Relaxed crystal structures

Li2WO4 (C2/c), relaxed in PBE:
{"group": "C2/c", "cell": {"a": 9.895, "b": 5.989, "c": 5.058, "beta": 91.52}, "sites": [["Li", "8f", 0.1941, 0.1505, 0.2611], ["W", "4e", 0, 0.6705, 0.25], ["O", "8f", 0.1053, 0.3985, 0.0637], ["O", "8f", 0.1274, 0.1445, 0.6266]]}

LiTaO3 (R3c), relaxed in PBE:
{"group": "R3c", "cell": {"a": 5.192, "c": 13.923}, "sites": [["Li", "6a", 0, 0, 0.28], ["Ta", "6a", 0, 0, -0.0021], ["O", "18b", 0.0496, 0.3426, 0.0669]]}

La2WO6 (Ccce), relaxed in PBE:
{"group": "Ccce", "origin": 1, "cell": {"a": 5.828, "b": 16.214, "c": 5.838}, "sites": [["W", "4a", 0, 0, 0], ["La", "8f", 0, 0.3262, 0], ["O", "8h", 0.25, 0.25, 0.256], ["O", "16i", 0.1692, 0.0708, 0.1684]]}

Lu2WO6 (P42/mnm), relaxed in PBE:
{"group": "P4_2/mnm", "cell": {"a": 4.943, "c": 9.774}, "sites": [["W", "2a", 0, 0, 0], ["Lu", "4e", 0, 0, 0.333], ["O", "4f", 0.2787, 0.2787, 0], ["O", "8j", 0.3141, 0.3141, 0.3529]]}

Y2WO6 (P42/mnm), relaxed in PBE:
{"group": "P4_2/mnm", "cell": {"a": 4.994, "c": 9.945}, "sites": [["W", "2a", 0, 0, 0], ["Y", "4e", 0, 0, 0.3324], ["O", "4f", 0.2752, 0.2752, 0], ["O", "8j", 0.3159, 0.3159, 0.355]]}

Y2WO6 (C2/c), relaxed in PBE:
{"group": "C2/c", "cell": {"a": 15.831, "b": 5.626, "c": 5.328, "beta": 92.69}, "sites": [["W", "4e", 0, 0.6819, 0.25], ["Y", "8f", 0.1786, 0.2397, 0.2397], ["O", "8f", 0.065, 0.3996, 0.4607], ["O", "8f", 0.0801, 0.8776, 0.3777], ["O", "8f", 0.2534, 0.0025, 0.4997]]}

HfWO5 (C2/c), relaxed in PBE:
{"group": "C2/c", "cell": {"a": 8.045, "b": 8.856, "c": 7.827, "beta": 116.54}, "sites": [["Hf", "4b", 0, 0.5, 0], ["W", "4e", 0, 0.143, 0.25], ["O", "8f", 0.2033, 0.0285, 0.3651], ["O", "8f", 0.0204, 0.2636, 0.0775], ["O", "4e", 0, 0.545, 0.25]]}

LiTaWO6 (P-421m), relaxed in PBE:
{"group": "P-42_1m", "cell": {"a": 4.717, "c": 9.425}, "sites": [["Li", "2c", 0, 0.5, 0.4227], ["Ta", "2c", 0, 0.5, 0.0888], ["W", "2c", 0, 0.5, 0.7305], ["O", "4e", 0.3029, 0.8029, 0.0785], ["O", "4e", 0.285, 0.785, 0.774], ["O", "4e", 0.2994, 0.7994, 0.3908]]}

Y2WO6 (P-421m), relaxed in PBE:
{"group": "P-42_1m", "cell": {"a": 5.264, "c": 8.782}, "sites": [["Y", "2a", 0, 0, 0], ["Y", "2c", 0, 0.5, 0.6408], ["W", "2c", 0, 0.5, 0.2676], ["O", "4e", 0.211, 0.711, 0.1235], ["O", "4e", 0.1746, 0.6746, 0.4224], ["O", "4e", 0.2492, 0.7492, 0.7837]]}

Y2WO6 (P21), relaxed in PBE:
{"group": "P2_1", "cell": {"a": 5.303, "b": 5.309, "c": 8.679, "beta": 89.61}, "sites": [["Y", "2a", 0.2112, 0.983, 0.1483], ["Y", "2a", 0.2327, 0.5359, 0.5163], ["W", "2a", 0.243, 0.0339, 0.77], ["O", "2a", 0.0124, 0.2866, 0.2932], ["O", "2a", -0.0111, 0.2694, 0.6438], ["O", "2a", 0.0494, 0.1731, 0.9354], ["O", "2a", 0.4222, 0.858, 0.9114], ["O", "2a", 0.4239, 0.886, 0.5941], ["O", "2a", 0.4482, 0.3215, 0.7361]]}
